Relaxed surfaces of Cu2CdSiTe4 (Pmn21)

Miller indices refer to the conventional cell with roughly a = 8.6 Å, b = 7.3 Å, c = 7.0 Å. A slab's termination, or an adsorbate's site, needn't be the most stable one. Unless it was free, the lattice is the bulk crystal's, which may come from another functional.

A (010) slab (4 Cd, 8 Cu, 4 Si and 16 Te atoms), relaxed in r2SCAN+rVV10:
32
Lattice="7.0287 0 0 0 8.5796 0 0 0 26.7523" pbc="T T F"
Te 6.082 2.302 7.141
Te 6.082 6.278 7.141
Cu 3.763 2.175 8.041
Te 2.441 4.29 8.017
Cu 3.763 6.405 8.041
Si 6.935 4.29 8.445
Te 2.682 0 8.634
Cd 6.841 0 8.6
Cd 3.461 4.29 10.681
Te 6.279 4.29 10.902
Si 3.431 0 11.051
Te 5.968 0 11.25
Cu 6.993 2.162 12.124
Cu 6.993 6.418 12.124
Te 2.521 2.045 12.234
Te 2.521 6.535 12.234
Te 6.036 2.245 14.518
Te 6.036 6.335 14.518
Cu 3.479 2.128 14.628
Cu 3.479 6.451 14.628
Te 2.454 4.29 15.502
Si 6.945 4.29 15.702
Te 2.764 0 15.85
Cd 6.975 0 16.072
Te 6.197 4.29 18.119
Cd 3.327 4.29 18.152
Si 3.42 0 18.307
Te 5.956 0 18.735
Cu 0.249 2.115 18.711
Cu 0.249 6.465 18.711
Te 2.568 1.988 19.611
Te 2.568 6.591 19.611

A (112) slab (8 Cd, 16 Cu, 8 Si and 32 Te atoms), relaxed in r2SCAN+rVV10 with the first 24 atoms held:
64
Lattice="11.2715 0 0 -1.7895 13.1624 0 0 0 26.0623" pbc="T T F"
Te 2.252 0.984 10.845
Si -0.07 9.251 10.875
Cu 8.831 2.225 11.2
Te 9.619 7.317 11.292
Cu 7.206 8.081 11.658
Te 7.87 13.05 11.827
Cd 4.906 1.135 11.862
Te 5.755 5.96 11.859
Cd 3.1 6.812 12.432
Te 3.947 11.635 12.431
Te 1.4 4.596 12.661
Cu -0.989 13.053 12.675
Te 0.076 10.751 12.93
Cu 10.446 5.747 13.133
Te 8.8 3.766 13.245
Si 6.287 11.843 13.394
Si 6.46 4.546 13.846
Te 6.993 9.442 13.817
Cu 2.301 10.683 14.172
Te 4.878 2.612 14.263
Cu 2.465 3.377 14.63
Te 1.014 1.255 14.831
Te 3.129 8.346 14.798
Cd 9.647 9.593 14.833
Te 6.824 12.708 7.213
Te 7 5.615 7.6
Te 2.879 11.827 7.771
Si 5.302 7.293 8.375
Te 2.981 4.277 8.576
Te -0.692 10.411 8.73
Si 4.848 12.899 8.777
Cu 3.215 6.71 8.974
Cu 0.861 12.394 9.092
Te 10.516 2.998 9.269
Cd 9.207 5.455 9.278
Cu 8.849 0.716 9.409
Cd 8.105 11.336 9.441
Cu 5.304 4.941 9.504
Te 6.13 9.297 9.684
Te 6.499 2.135 9.791
Cu 4.022 10.863 9.929
Te 2.391 8.649 10.341
Si 1.511 3.382 10.402
Te -0.826 6.941 15.395
Te 7.951 0.003 15.587
Cd 9.712 2.301 15.616
Cu 5.518 8.543 15.807
Te 6.613 6.039 15.92
Cu 5.63 1.067 16.224
Te 2.35 12.169 16.166
Si 1.499 7.235 16.427
Te 2.125 4.79 16.739
Cu 8.988 5.302 16.673
Si 0.013 12.967 16.761
Cu 7.268 11.349 16.935
Cd 4.83 4.356 17.242
Te 9.743 11.062 17.33
Cd 3.481 10.016 17.77
Cu 0.662 3.127 17.991
Te 9.448 3.351 18.139
Te 6.114 9.464 18.1
Te 5.064 1.97 18.562
Te 1.403 8.375 18.59
Te 2.225 1.329 18.799

A (213) slab (12 Cd, 24 Cu, 12 Si and 48 Te atoms), relaxed in r2SCAN+rVV10 with the first 32 atoms held:
96
Lattice="13.2834 0 0 -2.5044 16.7658 0 0 0 25.0477" pbc="T T F"
Cd 7.523 11.878 11.149
Si 8.687 3.61 11.176
Cu 8.075 7.788 11.213
Cu 6.844 16.191 11.198
Te 0.345 2.203 11.277
Te -1.094 10.41 11.411
Te -1.858 14.98 11.402
Cu 2.086 0.315 11.503
Si 1.434 4.488 11.477
Cu 0.813 8.678 11.518
Cd 0.109 12.987 11.529
Te -0.269 6.362 11.563
Te 4.42 15.503 11.581
Te 6.213 3.315 11.658
Te 4.774 11.522 11.792
Te 5.648 7.402 11.92
Cd 6.005 0.886 13.128
Cu 5.325 5.199 13.178
Si 4.664 9.383 13.155
Cu 4.052 13.562 13.193
Te 9.606 7.977 13.257
Te 9.907 3.988 13.382
Te 8.167 16.184 13.39
Cd 11.874 1.995 13.508
Cu 11.347 6.089 13.483
Si 10.694 10.262 13.456
Te 8.991 12.136 13.542
Cu 10.074 14.452 13.498
Te 2.901 4.511 13.561
Te 2.19 9.088 13.638
Te 3.255 0.53 13.771
Te 1.625 13.176 13.899
Te 5.981 3.589 7.026
Te 5.266 11.655 7.021
Te 12.712 3.701 7.235
Te 5.667 7.552 7.355
Te 4.333 15.724 7.381
Te 11.65 8.412 7.744
Te 10.889 12.602 7.729
Te 10.046 16.577 7.71
Cu 5.927 13.848 8.026
Cd 7.471 1.627 8.144
Cu 1.027 5.45 8.052
Si 0.673 7.648 8.117
Cd 1.376 1.59 8.248
Cu 6.972 5.554 8.191
Si 6.184 9.787 8.341
Cu -0.093 12.899 8.423
Cd 11.661 5.691 9.032
Cu 12.13 2.033 9.147
Cu 10.981 10.475 9.136
Si 10.178 14.547 9.175
Cu 5.138 2.99 9.346
Cu 4.215 11.145 9.296
Te 2.107 9.326 9.374
Te 2.113 13.071 9.412
Si 2.94 15.499 9.444
Te 2.999 4.612 9.479
Te 3.785 0.719 9.598
Cd 4.014 7.271 9.646
Te 8.371 9.742 9.58
Te 8.879 5.745 9.83
Te 7.704 14.293 9.761
Te 9.677 1.652 9.912
Cd 1.847 6.644 15.103
Cu 2.612 2.568 15.19
Te 5.635 13.673 15.187
Si 0.671 15.164 15.174
Te 5.827 9.776 15.342
Cu 1.571 10.995 15.335
Te 6.845 5.189 15.354
Te 7.658 1.183 15.466
Te -1.058 10.337 15.501
Si 6.762 15.946 15.525
Cd 7.929 7.886 15.591
Cu 7.414 11.824 15.573
Cu 9.207 3.328 15.718
Te -1.84 14.953 15.652
Te 0.033 2.356 15.937
Te 12.291 6.34 15.865
Cu 12.488 0.103 16.534
Si 11.474 4.025 16.518
Cu 10.992 8.388 16.593
Cd 10.643 12.435 16.553
Cu 5.505 0.875 16.661
Si 4.787 4.989 16.691
Cu 3.826 9.195 16.79
Cd 3.42 13.155 16.87
Te 4.004 2.766 17.351
Te 1.863 15.495 17.358
Te 3.371 6.828 17.527
Te 8.055 15.725 17.597
Te 2.281 10.87 17.78
Te 8.435 11.525 17.893
Te 9.022 8.739 18.039
Te 9.789 3.64 18.159

A (113) slab (10 Cd, 20 Cu, 10 Si and 40 Te atoms), relaxed in r2SCAN+rVV10 with the first 30 atoms held:
80
Lattice="11.2715 0 0 2.9515 18.1123 0 0 0 24.9853" pbc="T T F"
Te 7.87 9.594 10.481
Cu 10.446 2.175 10.571
Cd 3.116 10.818 10.719
Te 3.947 8.099 10.845
Si 6.46 0.873 11.077
Te 11.348 7.145 11.191
Te 7.829 17.01 11.171
Cu 10.282 9.457 11.317
Te 3.965 15.578 11.509
Cu 5.416 17.704 11.658
Si 6.287 8.146 11.828
Te 6.993 5.707 11.851
Te 10.882 14.101 12.076
Cd 12.582 16.325 12.214
Cu 2.301 6.874 12.405
Te 7.01 13.186 12.515
Te 3.129 4.465 12.64
Cu 8.657 15.159 12.73
Cd 9.647 5.69 12.879
Te 10.478 2.97 13.004
Si 4.671 13.857 13.236
Te 3.088 11.881 13.33
Te 6.607 2.017 13.351
Cu 5.541 4.329 13.477
Te 10.496 10.449 13.668
Cu 11.947 12.575 13.818
Te 2.252 0.579 14.011
Si 1.546 3.017 13.988
Te 6.141 8.973 14.235
Cd 7.841 11.197 14.373
Te 10.313 7.34 7.055
Te 5.2 15.9 7.229
Te 6.007 5.911 7.416
Te 12.534 14.333 8.007
Te 2.184 5.167 8.07
Cu 10.989 9.364 8.163
Si 3.529 17.313 8.388
Cd 7.863 7.579 8.487
Te 8.653 13.031 8.544
Cu 12.705 16.653 8.747
Te 9.599 3.916 8.93
Cu 4.114 6.559 8.889
Te 4.659 12.264 8.918
Cd 7.396 15.47 8.876
Si 11.167 5.867 8.952
Cu 3.728 14.689 9.077
Te 5.859 2.541 9.31
Cu 7.184 4.815 9.404
Si 10.925 13.326 9.638
Te 11.719 10.918 9.844
Te 1.41 1.1 9.911
Cd 3.234 3.343 9.927
Cu 6.851 12.103 10.18
Te 8.829 0.208 10.376
Te 2.422 8.089 14.593
Te 12.417 17.467 14.802
Cu 8.674 1.891 14.857
Cu 7.555 7.068 14.972
Cu 3.585 17.044 15.018
Cd 4.834 0.513 15.126
Cu 3.866 10.138 15.078
Te 8.692 15.972 15.141
Si 11.401 8.813 15.381
Cd 3.451 5.677 15.609
Te 4.825 14.893 15.574
Te 9.89 6.8 15.668
Te 6.221 5.145 15.87
Te 11.567 13.731 16.085
Cu 7.284 14.12 16.074
Cu 10.801 4.596 16.293
Te 1.829 3.628 16.441
Si 7.108 2.847 16.532
Cd 2.926 13.074 16.522
Si 10.894 16.224 16.58
Cu 10.201 11.821 17.02
Te 7.704 11.894 17.083
Te 9.443 2.708 17.2
Te 3.327 10.567 17.549
Te 5.487 1.464 17.667
Te 11.763 9.934 17.652

A (113) slab (10 Cd, 20 Cu, 10 Si and 40 Te atoms), relaxed in r2SCAN+rVV10 with the first 30 atoms held:
80
Lattice="11.2715 0 0 2.9515 18.1123 0 0 0 24.9853" pbc="T T F"
Te 7.87 9.594 10.481
Cu 10.446 2.175 10.571
Cd 3.116 10.818 10.719
Te 3.947 8.099 10.845
Si 6.46 0.873 11.077
Te 11.348 7.145 11.191
Te 7.829 17.01 11.171
Cu 10.282 9.457 11.317
Te 3.965 15.578 11.509
Cu 5.416 17.704 11.658
Si 6.287 8.146 11.828
Te 6.993 5.707 11.851
Te 10.882 14.101 12.076
Cd 12.582 16.325 12.214
Cu 2.301 6.874 12.405
Te 7.01 13.186 12.515
Te 3.129 4.465 12.64
Cu 8.657 15.159 12.73
Cd 9.647 5.69 12.879
Te 10.478 2.97 13.004
Si 4.671 13.857 13.236
Te 3.088 11.881 13.33
Te 6.607 2.017 13.351
Cu 5.541 4.329 13.477
Te 10.496 10.449 13.668
Cu 11.947 12.575 13.818
Te 2.252 0.579 14.011
Si 1.546 3.017 13.988
Te 6.141 8.973 14.235
Cd 7.841 11.197 14.373
Te 10.355 7.342 7.044
Te 5.21 15.917 7.236
Te 6.032 5.952 7.445
Te 12.526 14.341 7.992
Te 2.195 5.173 8.063
Cu 11.022 9.366 8.156
Si 3.55 17.329 8.41
Cd 7.909 7.615 8.459
Te 8.661 13.035 8.549
Cu 12.731 16.648 8.767
Te 9.627 3.906 8.913
Si 11.188 5.859 8.947
Cu 4.108 6.58 8.88
Te 4.659 12.29 8.947
Cd 7.418 15.478 8.866
Cu 3.705 14.715 9.071
Te 5.865 2.55 9.318
Cu 7.248 4.78 9.355
Si 10.931 13.331 9.633
Te 11.72 10.921 9.848
Te 1.42 1.115 9.922
Cd 3.246 3.36 9.921
Cu 6.854 12.089 10.18
Te 8.83 0.209 10.377
Cu 7.564 6.788 14.301
Te 2.396 8.066 14.601
Cu 8.674 1.904 14.845
Te 12.406 17.472 14.804
Cu 3.572 17.056 15.012
Cd 4.83 0.528 15.133
Cu 3.846 10.114 15.065
Te 8.677 15.978 15.137
Si 11.361 8.775 15.371
Cd 3.512 5.654 15.578
Te 4.802 14.9 15.57
Te 9.687 6.905 15.73
Te 6.278 5.196 15.892
Te 11.551 13.725 16.083
Cu 7.251 14.134 16.061
Cu 10.713 4.704 16.185
Te 1.748 3.714 16.415
Si 7.1 2.869 16.52
Cd 2.916 13.059 16.508
Si 10.878 16.215 16.561
Cu 10.2 11.8 17.014
Te 7.706 11.922 17.079
Te 9.444 2.758 17.161
Te 3.308 10.554 17.539
Te 11.748 9.909 17.64
Te 5.472 1.496 17.663

A (212) slab (10 Cd, 20 Cu, 10 Si and 40 Te atoms), relaxed in r2SCAN+rVV10 with the first 41 atoms held:
80
Lattice="11.0911 0 0 -4.4542 15.5986 0 0 0 29.5934" pbc="T T F"
Cd 0.021 4.472 11.427
Te 5.482 13.777 11.443
Te 0.648 1.747 11.623
Te 2.388 6.042 11.615
Te 3.78 9.933 11.722
Cd 5.566 2.362 12.211
Cu 7.224 6.141 12.286
Si -2.197 10.02 12.251
Cu -0.574 13.934 12.267
Te 1.74 13.3 13.127
Te -0.063 9.032 13.208
Te 7.933 1.297 13.38
Te 9.325 5.273 13.455
Si 3.349 5.552 13.913
Cu 4.971 9.452 13.933
Cu 1.678 1.66 13.953
Te 5.482 6.925 13.991
Cd 6.658 13.219 13.975
Te 7.285 10.494 14.171
Te -2.067 14.788 14.163
Te 3.78 3.081 14.27
Si 8.894 3.169 14.799
Cu -0.574 7.082 14.815
Cd 1.112 11.109 14.759
Cu 2.769 14.888 14.834
Te 1.74 6.448 15.675
Te -0.063 2.181 15.756
Te 3.479 10.044 15.928
Te 4.871 14.02 16.003
Te 5.482 0.074 16.539
Cu 4.971 2.6 16.481
Cd 6.658 6.367 16.523
Cu -2.776 10.407 16.501
Si -1.105 14.299 16.461
Te 7.285 3.642 16.719
Te -2.067 7.937 16.711
Te -0.674 11.828 16.819
Cd 1.112 4.257 17.307
Si 4.44 11.916 17.347
Cu 10.517 0.23 17.363
Cu 2.769 8.037 17.382
Te 2.944 3.061 8.137
Te -3.153 15.006 8.144
Cu 0.776 4.031 8.663
Te 0.967 8.235 8.739
Te 8.402 1.023 8.911
Te -1.362 5.161 8.925
Te 2.51 12.767 9.053
Si 8.09 3.347 9.537
Cu 1.968 15.204 9.484
Si 2.222 1.121 9.601
Cd 0.569 10.785 9.608
Cu -1.167 7.645 9.807
Cu -3.585 13.397 9.987
Cu 3.596 4.496 10.063
Te 6.162 4.569 10.566
Te 4.363 0.294 10.755
Te 7.774 8.27 10.866
Te -1.651 12.059 10.861
Cu 1.57 8.605 11.212
Cu 9.386 0.73 11.297
Si 3.368 12.338 11.372
Te -2.491 15.349 18.284
Te 6.62 11.057 18.359
Te 3.332 2.965 18.496
Cu 1.043 11.146 18.485
Te 4.838 7.142 18.616
Cd 2.762 15.161 18.634
Si -0.871 7.57 18.941
Cu 8.618 3.493 18.963
Cd 6.341 13.853 19.054
Si 4.759 4.739 19.349
Te 1.263 8.789 19.302
Cu 6.684 8.667 19.358
Te 3.035 12.457 19.391
Te -0.472 5.083 19.518
Te 9.317 1.005 19.608
Cd 7.896 5.892 20.48
Te 6.461 3.622 20.731
Te -2.383 8.444 20.839

A (011) slab (6 Cd, 12 Cu, 6 Si and 24 Te atoms), relaxed in r2SCAN+rVV10 with the first 21 atoms held:
48
Lattice="8.5796 0 0 0 10.141 0 0 0 29.5798" pbc="T T F"
Cu 2.129 1.518 11.476
Cu 6.451 1.518 11.476
Te 0 0.139 11.805
Cu 2.161 5.776 12.257
Cu 6.418 5.776 12.257
Te 2.29 3.387 13.218
Te 6.29 3.387 13.218
Cd 4.29 9.108 13.896
Si 0 8.992 13.987
Te 2 7.443 14.193
Te 6.579 7.443 14.193
Si 4.29 3.12 14.757
Cd 0 3.025 14.869
Te 0 0.448 15.973
Te 4.29 0.889 15.959
Te 4.29 5.042 16.431
Cu 2.129 6.389 16.542
Cu 6.451 6.389 16.542
Te 0 5.011 16.871
Cu 2.161 0.507 17.323
Cu 6.418 0.507 17.323
Te 6.279 8.42 8.01
Te 2.308 8.346 8.066
Te 1.963 2.517 8.947
Si 8.54 4.121 8.934
Te 6.701 2.367 9.023
Cd 4.395 3.809 9.5
Si 4.356 8.281 9.525
Cu 1.779 0.001 9.697
Cd 8.448 8.148 9.723
Te 0 5.638 10.998
Te 4.292 6.165 10.971
Te 4.307 0.075 11.303
Te 2.22 8.265 18.282
Te 6.278 8.254 18.295
Si 0.049 3.727 19.065
Cd 4.32 3.989 19.074
Te 2.073 2.198 19.205
Te 6.571 2.226 19.216
Si 4.236 8.103 19.833
Cd 8.545 7.955 20.097
Cu 6.555 5.818 20.975
Cu 1.825 0.552 21.096
Cu 6.719 0.551 21.09
Te 0.309 5.216 21.064
Te 4.14 5.919 21.11
Te 4.278 9.897 21.58
Te 8.562 9.587 22.33

A (101) slab (4 Cd, 8 Cu, 4 Si and 16 Te atoms), relaxed in r2SCAN+rVV10 with the first 10 atoms held:
32
Lattice="7.3102 0 0 0 11.0911 0 0 0 25.2542" pbc="T T F"
Cu 1.264 3.88 11.275
Cu 6.046 9.425 11.275
Te 5.152 0.648 11.861
Te 2.158 6.194 11.861
Cd 2.53 0.021 12.627
Cd 4.781 5.566 12.627
Te 1.124 2.388 13.351
Te 6.186 7.933 13.351
Cu 6.046 1.678 14.015
Cu 1.264 7.224 14.015
Te 6.148 1.452 7.765
Te 0.86 7.35 7.815
Cd 6.683 9.834 8.095
Cu 1.013 0.976 9.04
Cu 6.294 6.257 9.078
Te 2.549 2.933 9.187
Te 4.69 8.172 9.342
Si 4.846 2.206 9.846
Si 2.245 7.86 9.9
Te 6.185 4.273 10.548
Te 1.109 10.02 10.588
Te 4.693 3.791 14.82
Te 2.533 9.301 14.856
Si 5.071 9.115 15.326
Si 2.26 3.178 15.456
Te 0.91 5.358 15.808
Te 6.069 0.167 16.053
Cu 1.249 11.034 16.124
Cu 5.661 5.568 16.262
Cd 3.128 6.534 16.685
Te 2.254 1.824 17.457
Te 5.387 7.748 17.497

A (012) slab (8 Cd, 16 Cu, 8 Si and 32 Te atoms), relaxed in r2SCAN+rVV10 with the first 24 atoms held:
64
Lattice="8.5796 0 0 0 16.2221 0 0 0 26.5299" pbc="T T F"
Te 4.29 15.356 10.927
Te 0 15.189 11.335
Cu 2.129 0.379 11.453
Cu 6.451 0.379 11.453
Si 4.29 7.465 11.903
Cd 0 7.34 11.98
Te 0 4.547 12.224
Te 4.29 4.97 12.348
Te 2 11.748 12.717
Te 6.579 11.748 12.717
Si 0 13.284 13.005
Cd 4.29 13.422 12.956
Cu 2.161 4.181 13.525
Cu 6.418 4.181 13.525
Te 2.29 1.611 13.692
Te 6.29 1.611 13.692
Te 4.29 8.768 14.094
Te 0 8.6 14.502
Cu 2.129 10.013 14.62
Cu 6.451 10.013 14.62
Cd 0 0.751 15.148
Si 4.29 0.876 15.071
Te 0 14.181 15.391
Te 4.29 14.604 15.515
Te 2.349 14.626 7.274
Te 6.231 14.626 7.274
Te 4.29 5.566 7.488
Te 0 5.463 8.077
Cd 0 13.492 8.512
Si 4.29 13.903 8.732
Cu 2.307 6.42 8.756
Cu 6.272 6.42 8.756
Te 0 10.812 8.844
Te 4.29 11.421 9.077
Cu 1.36 15.878 9.19
Cu 7.22 15.878 9.19
Te 1.996 2.153 9.471
Te 6.584 2.153 9.471
Cd 4.29 3.943 9.691
Si 0 3.657 9.819
Cu 2.087 10.877 10.286
Cu 6.492 10.877 10.286
Te 2.286 8.225 10.543
Te 6.294 8.225 10.543
Te 2.039 5.219 15.845
Te 6.541 5.219 15.845
Si 0 6.702 16.248
Cd 4.29 6.916 16.239
Te 2.307 11.387 16.844
Te 6.273 11.387 16.844
Cu 2.145 14.056 16.788
Cu 6.435 14.056 16.788
Cu 2.026 3.131 17.191
Cu 6.553 3.131 17.191
Te 4.29 2.045 17.35
Cd 0 9.968 17.645
Si 4.29 10.119 17.621
Te 0 1.831 17.75
Te 0 7.44 18.603
Te 4.29 8.072 18.83
Cd 4.29 15.823 18.841
Te 1.86 14.618 19.24
Te 6.719 14.618 19.24
Si 0 0.166 19.828

A (012) slab (8 Cd, 16 Cu, 8 Si and 32 Te atoms), relaxed in r2SCAN+rVV10 with the first 24 atoms held:
64
Lattice="8.5796 0 0 0 16.2221 0 0 0 26.5299" pbc="T T F"
Te 4.29 15.356 10.927
Te 0 15.189 11.335
Cu 2.129 0.379 11.453
Cu 6.451 0.379 11.453
Si 4.29 7.465 11.903
Cd 0 7.34 11.98
Te 0 4.547 12.224
Te 4.29 4.97 12.348
Te 2 11.748 12.717
Te 6.579 11.748 12.717
Si 0 13.284 13.005
Cd 4.29 13.422 12.956
Cu 2.161 4.181 13.525
Cu 6.418 4.181 13.525
Te 2.29 1.611 13.692
Te 6.29 1.611 13.692
Te 4.29 8.768 14.094
Te 0 8.6 14.502
Cu 2.129 10.013 14.62
Cu 6.451 10.013 14.62
Cd 0 0.751 15.148
Si 4.29 0.876 15.071
Te 0 14.181 15.391
Te 4.29 14.604 15.515
Te 2.346 14.617 7.279
Te 6.233 14.617 7.279
Te 4.29 5.669 7.527
Te 0 5.453 8.087
Cd 0 13.493 8.539
Si 4.29 13.9 8.738
Cu 2.262 6.428 8.769
Cu 6.317 6.428 8.769
Te 0 10.813 8.864
Te 4.29 11.424 9.092
Cu 1.361 15.887 9.184
Cu 7.219 15.887 9.184
Te 2.003 2.157 9.475
Te 6.577 2.157 9.475
Cd 4.29 3.97 9.675
Si 0 3.65 9.825
Cu 2.093 10.876 10.286
Cu 6.487 10.876 10.286
Te 2.286 8.233 10.546
Te 6.294 8.233 10.546
Te 2.039 5.217 15.845
Te 6.541 5.217 15.845
Si 0 6.699 16.248
Cd 4.29 6.912 16.238
Te 2.305 11.386 16.842
Te 6.275 11.386 16.842
Cu 2.145 14.051 16.784
Cu 6.435 14.051 16.784
Cu 2.028 3.129 17.193
Cu 6.551 3.129 17.193
Te 4.29 2.044 17.35
Cd 0 9.962 17.643
Si 4.29 10.113 17.611
Te 0 1.834 17.752
Te 0 7.436 18.604
Te 4.29 8.072 18.83
Cd 4.29 15.821 18.832
Te 1.862 14.608 19.239
Te 6.717 14.608 19.239
Si 0 0.149 19.805

A (013) slab (10 Cd, 20 Cu, 10 Si and 40 Te atoms), relaxed in r2SCAN+rVV10 with the first 32 atoms held:
80
Lattice="8.5796 0 0 0 23.0293 0 0 0 25.3799" pbc="T T F"
Te 0 17.811 10.602
Cd 0 20.61 10.745
Si 4.29 20.745 10.686
Te 4.29 5.667 10.804
Te 4.29 18.213 10.783
Te 0 5.444 11.185
Cu 2.129 6.827 11.497
Cu 6.451 6.827 11.497
Te 2.29 14.701 11.652
Te 6.29 14.701 11.652
Cu 2.161 17.269 11.84
Cu 6.418 17.269 11.84
Te 2 1.846 12.082
Te 6.579 1.846 12.082
Cd 4.29 3.471 12.548
Si 0 3.328 12.578
Te 0 10.849 12.834
Si 4.29 13.783 12.917
Te 4.29 11.252 13.015
Cd 0 13.649 12.976
Te 4.29 21.734 13.035
Te 0 21.512 13.416
Cu 2.129 22.895 13.728
Cu 6.451 22.895 13.728
Te 2.29 7.739 13.883
Te 6.29 7.739 13.883
Cu 2.161 10.308 14.071
Cu 6.418 10.308 14.071
Te 2 17.914 14.313
Te 6.579 17.914 14.313
Si 0 19.396 14.809
Cd 4.29 19.539 14.779
Te 2.354 5.411 7.1
Te 6.226 5.411 7.1
Te 1.945 15.552 7.517
Te 6.635 15.552 7.517
Te 0 1.437 8.175
Cd 0 4.129 8.168
Te 4.29 12.566 8.275
Si 0 16.912 8.255
Si 4.29 4.484 8.448
Te 4.29 1.974 8.486
Cd 4.29 16.691 8.476
Te 0 12.303 8.807
Cu 1.366 6.415 9.157
Cu 7.213 6.415 9.157
Cu 2.2 13.597 9.298
Cu 6.379 13.597 9.298
Te 2.302 21.561 9.393
Te 6.277 21.561 9.393
Cu 2.106 1.133 9.581
Cu 6.474 1.133 9.581
Te 1.995 8.864 9.775
Te 6.585 8.864 9.775
Cd 4.29 10.604 10.205
Si 0 10.315 10.34
Te 0 4.18 14.981
Te 4.29 4.406 15.245
Si 4.29 6.965 15.247
Te 4.29 14.637 15.361
Cu 2.017 15.684 15.402
Cu 6.562 15.684 15.402
Cd 0 7.114 15.48
Cu 2.175 3.249 15.636
Cu 6.405 3.249 15.636
Te 0 14.321 15.755
Te 2.249 0.83 16.176
Te 6.33 0.83 16.176
Cd 4.29 12.027 16.432
Te 1.846 10.823 16.588
Te 6.734 10.823 16.588
Cd 0 22.268 16.763
Si 4.29 22.594 16.823
Te 0 19.653 17.29
Cu 1.849 8.513 17.588
Cu 6.731 8.513 17.588
Si 0 12.43 17.61
Te 4.29 20.348 17.553
Te 4.29 7.588 17.652
Te 0 6.969 18.223

A (013) slab (10 Cd, 20 Cu, 10 Si and 40 Te atoms), relaxed in r2SCAN+rVV10 with the first 32 atoms held:
80
Lattice="8.5796 0 0 0 23.0293 0 0 0 25.3799" pbc="T T F"
Te 0 17.811 10.602
Cd 0 20.61 10.745
Si 4.29 20.745 10.686
Te 4.29 5.667 10.804
Te 4.29 18.213 10.783
Te 0 5.444 11.185
Cu 2.129 6.827 11.497
Cu 6.451 6.827 11.497
Te 2.29 14.701 11.652
Te 6.29 14.701 11.652
Cu 2.161 17.269 11.84
Cu 6.418 17.269 11.84
Te 2 1.846 12.082
Te 6.579 1.846 12.082
Cd 4.29 3.471 12.548
Si 0 3.328 12.578
Te 0 10.849 12.834
Si 4.29 13.783 12.917
Te 4.29 11.252 13.015
Cd 0 13.649 12.976
Te 4.29 21.734 13.035
Te 0 21.512 13.416
Cu 2.129 22.895 13.728
Cu 6.451 22.895 13.728
Te 2.29 7.739 13.883
Te 6.29 7.739 13.883
Cu 2.161 10.308 14.071
Cu 6.418 10.308 14.071
Te 2 17.914 14.313
Te 6.579 17.914 14.313
Si 0 19.396 14.809
Cd 4.29 19.539 14.779
Te 2.345 5.368 7.111
Te 6.234 5.368 7.111
Te 1.945 15.542 7.523
Te 6.635 15.542 7.523
Te 0 1.411 8.2
Cd 0 4.109 8.237
Si 0 16.909 8.249
Te 4.29 12.58 8.262
Te 4.29 1.962 8.512
Si 4.29 4.47 8.466
Cd 4.29 16.659 8.494
Te 0 12.299 8.816
Cu 1.371 6.423 9.151
Cu 7.209 6.423 9.151
Cu 2.2 13.585 9.299
Cu 6.38 13.585 9.299
Te 2.301 21.559 9.391
Te 6.279 21.559 9.391
Cu 2.111 1.127 9.583
Cu 6.469 1.127 9.583
Te 1.998 8.864 9.778
Te 6.582 8.864 9.778
Cd 4.29 10.624 10.197
Si 0 10.313 10.339
Te 0 4.187 14.983
Te 4.29 4.399 15.244
Si 4.29 6.959 15.235
Te 4.29 14.651 15.358
Cu 2.013 15.685 15.404
Cu 6.567 15.685 15.404
Cd 0 7.128 15.501
Cu 2.172 3.246 15.634
Cu 6.408 3.246 15.634
Te 0 14.317 15.759
Te 2.249 0.828 16.177
Te 6.331 0.828 16.177
Cd 4.29 12.059 16.461
Te 1.856 10.833 16.586
Te 6.723 10.833 16.586
Cd 0 22.268 16.769
Si 4.29 22.595 16.832
Te 0 19.653 17.289
Te 4.29 7.56 17.643
Cu 1.912 8.523 17.586
Cu 6.667 8.523 17.586
Si 0 12.419 17.613
Te 4.29 20.346 17.552
Te 0 7.072 18.242

A (001) slab (4 Cd, 8 Cu, 4 Si and 16 Te atoms), relaxed in r2SCAN+rVV10 with the first 16 atoms held:
32
Lattice="7.3102 0 0 0 8.5796 0 0 0 25.9365" pbc="T T F"
Te 2.158 4.29 10.704
Te 6.186 2 10.755
Te 6.186 6.579 10.755
Te 2.486 0 10.999
Si 4.927 0 11.68
Cu 1.264 2.129 11.718
Cd 4.781 4.29 11.695
Cu 1.264 6.451 11.718
Te 5.152 0 14.219
Te 1.124 2.29 14.269
Te 1.124 6.29 14.269
Te 4.824 4.29 14.514
Cd 2.53 0 15.209
Cu 6.046 2.161 15.232
Si 2.384 4.29 15.194
Cu 6.046 6.418 15.232
Te 5.211 0 7.018
Te 1.176 2.297 7.162
Te 1.176 6.283 7.162
Te 4.841 4.29 7.344
Cd 2.648 0 8.109
Cu 6.064 2.13 8.138
Si 2.404 4.29 8.148
Cu 6.064 6.45 8.138
Te 6.168 1.856 17.799
Te 2.249 4.29 17.772
Te 6.168 6.724 17.799
Te 2.688 0 18.067
Cu 1.296 2.024 18.133
Cd 5.008 4.29 18.114
Cu 1.296 6.556 18.133
Si 5.018 0 19.286

A (001) slab (4 Cd, 8 Cu, 4 Si and 16 Te atoms), relaxed in r2SCAN+rVV10 with the first 16 atoms held:
32
Lattice="7.3102 0 0 0 8.5796 0 0 0 25.9365" pbc="T T F"
Te 2.158 4.29 10.704
Te 6.186 2 10.755
Te 6.186 6.579 10.755
Te 2.486 0 10.999
Si 4.927 0 11.68
Cu 1.264 2.129 11.718
Cd 4.781 4.29 11.695
Cu 1.264 6.451 11.718
Te 5.152 0 14.219
Te 1.124 2.29 14.269
Te 1.124 6.29 14.269
Te 4.824 4.29 14.514
Cd 2.53 0 15.209
Cu 6.046 2.161 15.232
Si 2.384 4.29 15.194
Cu 6.046 6.418 15.232
Te 5.195 0 7.117
Te 1.164 2.304 7.172
Te 1.164 6.275 7.172
Te 4.829 4.29 7.361
Cd 2.596 0 8.1
Si 2.401 4.29 8.147
Cu 6.059 2.15 8.153
Cu 6.059 6.429 8.153
Te 6.175 1.853 17.796
Te 2.256 4.29 17.768
Te 6.175 6.726 17.796
Te 2.695 0 18.066
Cu 1.303 2.023 18.125
Cd 5.017 4.29 18.103
Cu 1.303 6.556 18.125
Si 5.023 0 19.28
